Relaxed structures from a DFT study of Mo(CO)4 adsorbed on Si-terminated Mo5Si3(110)

They can include metastable forms and reference structures, such as a clean host or a free molecule. Learned potentials proposed many of the starting structures, and made any amorphous part.

A slab (C4Mo31O4Si24), relaxed in rev-vdW-DF2 with the first 21 atoms held:
63
Lattice="10.0396 0 0 -0.743 10.012 0 0 0 25" pbc="T T F"
Si 9.141 0.834 6
Si 7.344 2.503 6
Si 5.547 4.172 6
Si 3.75 5.84 6
Si 1.953 7.509 6
Si 0.156 9.178 6
Mo 6.842 0.161 7.01
Mo 1.4 1.508 7.01
Mo 3.248 3.498 7.01
Mo 7.846 4.845 7.01
Mo -0.346 6.835 7.01
Mo 4.251 8.183 7.01
Si 4.121 0.834 7.129
Si 0.527 4.172 7.129
Si 6.973 7.509 7.129
Mo 8.93 2.409 8.058
Mo 5.758 2.597 8.058
Mo 5.335 5.746 8.058
Mo 2.164 5.935 8.058
Mo 1.741 9.083 8.058
Mo 8.61 9.272 8.058
Mo 5 0 9.447
Si 0.77 0.83 9.379
Si 7.472 0.817 9.395
Mo 3.234 1.648 9.421
Mo 1.404 3.347 9.421
Si 3.868 4.166 9.378
Si 7.202 4.181 9.386
Mo -0.37 4.986 9.447
Mo 7.856 6.668 9.415
Si 0.262 7.512 9.395
Si 3.637 7.492 9.386
Mo 6.068 8.328 9.415
Mo 5.774 2.544 10.715
Mo 8.894 2.452 10.74
Mo 2.11 5.946 10.715
Mo 1.788 9.051 10.74
Mo 8.623 9.287 10.739
Mo 5.299 5.707 10.789
Mo 1.411 1.519 11.728
Mo 3.223 3.471 11.723
Si 6.898 7.428 11.663
Mo 6.833 0.127 11.837
Si 4.1 0.853 11.822
Si 0.547 4.152 11.823
Mo -0.38 6.824 11.837
Mo 7.836 4.757 11.858
Mo 4.164 8.166 11.857
Si 9.218 0.899 12.793
Si 7.269 2.432 12.841
Si 5.478 4.076 12.784
Si 3.66 5.765 12.784
Si 1.887 7.429 12.841
Si 0.214 9.259 12.793
C 8.481 6.396 13.499
C 5.75 8.933 13.499
Mo 7.907 8.515 13.725
O 8.09 5.305 13.971
O 4.691 8.462 13.971
C 7.05 7.595 15.277
C 8.796 9.47 15.275
O 6.546 7.053 16.159
O 9.268 9.975 16.204

A slab (C4Mo31O4Si24), relaxed in rev-vdW-DF2 with the first 21 atoms held:
63
Lattice="10.0396 0 0 -0.743 10.012 0 0 0 25" pbc="T T F"
Si 9.141 0.834 6
Si 7.344 2.503 6
Si 5.547 4.172 6
Si 3.75 5.84 6
Si 1.953 7.509 6
Si 0.156 9.178 6
Mo 6.842 0.161 7.01
Mo 1.4 1.508 7.01
Mo 3.248 3.498 7.01
Mo 7.846 4.845 7.01
Mo -0.346 6.835 7.01
Mo 4.251 8.183 7.01
Si 4.121 0.834 7.129
Si 0.527 4.172 7.129
Si 6.973 7.509 7.129
Mo 8.93 2.409 8.058
Mo 5.758 2.597 8.058
Mo 5.335 5.746 8.058
Mo 2.164 5.935 8.058
Mo 1.741 9.083 8.058
Mo 8.61 9.272 8.058
Mo 4.999 0.011 9.413
Si 0.78 0.839 9.399
Si 7.463 0.845 9.377
Mo 3.23 1.653 9.437
Mo 1.41 3.342 9.435
Si 3.871 4.168 9.405
Si 7.205 4.172 9.379
Mo -0.359 4.986 9.413
Mo 7.856 6.691 9.429
Si 0.29 7.504 9.378
Si 3.629 7.494 9.379
Mo 6.092 8.329 9.429
Mo 8.982 2.391 10.745
Mo 5.721 2.6 10.745
Mo 2.17 5.897 10.743
Mo 1.719 9.134 10.744
Mo 8.588 9.249 10.712
Mo 5.351 5.761 10.774
Mo 6.812 0.149 11.718
Mo 7.891 4.845 11.712
Mo -0.354 6.805 11.719
Mo 4.246 8.226 11.712
Si 4.15 0.814 11.789
Si 0.506 4.199 11.789
Mo 1.385 1.493 11.919
Mo 3.271 3.521 11.866
Si 6.966 7.503 11.851
Si 7.376 2.506 12.727
Si 1.955 7.538 12.727
Si 9.073 0.762 12.779
Si 5.646 4.213 12.839
Si 3.787 5.938 12.839
Si 0.09 9.105 12.778
C 2.519 2.705 13.86
O 1.683 1.82 14.037
Mo 3.793 4.093 14.593
C 4.589 2.583 15.654
C 4.911 5.422 15.722
C 2.238 4.537 15.798
O 5.07 1.677 16.186
O 1.308 4.791 16.432
O 5.516 6.155 16.368

A slab (C4Mo31O4Si24), relaxed in rev-vdW-DF2 with the first 21 atoms held:
63
Lattice="10.0396 0 0 -0.743 10.012 0 0 0 25" pbc="T T F"
Si 9.141 0.834 6
Si 7.344 2.503 6
Si 5.547 4.172 6
Si 3.75 5.84 6
Si 1.953 7.509 6
Si 0.156 9.178 6
Mo 6.842 0.161 7.01
Mo 1.4 1.508 7.01
Mo 3.248 3.498 7.01
Mo 7.846 4.845 7.01
Mo -0.346 6.835 7.01
Mo 4.251 8.183 7.01
Si 4.121 0.834 7.129
Si 0.527 4.172 7.129
Si 6.973 7.509 7.129
Mo 8.93 2.409 8.058
Mo 5.758 2.597 8.058
Mo 5.335 5.746 8.058
Mo 2.164 5.935 8.058
Mo 1.741 9.083 8.058
Mo 8.61 9.272 8.058
Mo 4.994 0.016 9.429
Si 0.769 0.837 9.383
Si 7.456 0.848 9.383
Mo 3.237 1.649 9.431
Mo 1.413 3.355 9.412
Si 3.889 4.165 9.388
Si 7.216 4.171 9.404
Mo -0.358 4.999 9.432
Mo 7.862 6.686 9.444
Si 0.277 7.503 9.402
Si 3.621 7.511 9.382
Mo 6.086 8.333 9.403
Mo 8.945 2.418 10.739
Mo 5.352 5.762 10.747
Mo 2.14 5.934 10.736
Mo 1.739 9.082 10.737
Mo 8.606 9.243 10.733
Mo 5.739 2.594 10.784
Mo 6.832 0.124 11.719
Mo 1.401 1.512 11.739
Mo 3.215 3.481 11.733
Mo 4.254 8.195 11.736
Si 4.121 0.833 11.849
Si 0.572 4.127 11.777
Mo 7.824 4.825 11.85
Si 6.909 7.565 11.773
Mo -0.369 6.814 11.898
Si 3.718 5.834 12.749
Si 9.129 0.796 12.758
Si 7.337 2.449 12.787
Si 5.483 4.189 12.824
Si 1.962 7.506 12.781
Si 0.149 9.193 12.775
C 8.663 5.995 13.492
Mo 7.359 4.139 14.65
O 8.397 6.107 14.693
C 6.562 2.419 15.214
O 6.1 1.445 15.651
C 5.892 4.891 15.766
C 8.636 3.658 16.159
O 4.987 5.305 16.352
O 9.336 3.301 17.002

A slab (C4Mo31O4Si24), relaxed in rev-vdW-DF2 with the first 21 atoms held:
63
Lattice="10.0396 0 0 -0.743 10.012 0 0 0 25" pbc="T T F"
Si 9.141 0.834 6
Si 7.344 2.503 6
Si 5.547 4.172 6
Si 3.75 5.84 6
Si 1.953 7.509 6
Si 0.156 9.178 6
Mo 6.842 0.161 7.01
Mo 1.4 1.508 7.01
Mo 3.248 3.498 7.01
Mo 7.846 4.845 7.01
Mo -0.346 6.835 7.01
Mo 4.251 8.183 7.01
Si 4.121 0.834 7.129
Si 0.527 4.172 7.129
Si 6.973 7.509 7.129
Mo 8.93 2.409 8.058
Mo 5.758 2.597 8.058
Mo 5.335 5.746 8.058
Mo 2.164 5.935 8.058
Mo 1.741 9.083 8.058
Mo 8.61 9.272 8.058
Mo 5.014 0.016 9.435
Si 0.781 0.824 9.378
Si 7.464 0.828 9.399
Mo 3.245 1.658 9.412
Mo 1.408 3.351 9.429
Si 3.873 4.187 9.379
Si 7.209 4.175 9.377
Mo -0.356 4.989 9.429
Mo 7.858 6.694 9.412
Si 0.294 7.507 9.379
Si 3.631 7.512 9.405
Mo 6.09 8.338 9.437
Mo 8.951 2.432 10.712
Mo 5.78 2.547 10.746
Mo 5.331 5.783 10.747
Mo 1.778 9.081 10.74
Mo 8.557 9.29 10.744
Mo 2.151 5.917 10.772
Mo 1.43 1.517 11.72
Mo 3.25 3.452 11.712
Mo 7.856 4.877 11.717
Mo -0.388 6.84 11.713
Si 4.091 0.854 11.788
Si 6.995 7.482 11.79
Mo 6.856 0.179 11.919
Si 0.532 4.18 11.85
Mo 4.233 8.158 11.866
Si 5.547 4.139 12.727
Si 0.128 9.173 12.728
Si 9.209 0.905 12.779
Si 7.412 2.578 12.78
Si 3.717 5.738 12.839
Si 1.862 7.463 12.834
C 4.993 8.963 13.855
O 5.806 9.869 14.035
Mo 3.687 7.604 14.593
C 5.217 6.792 15.603
C 2.35 6.491 15.712
C 3.268 9.117 15.863
O 6.135 6.295 16.099
O 1.599 5.903 16.354
O 3.779 0.008 16.544
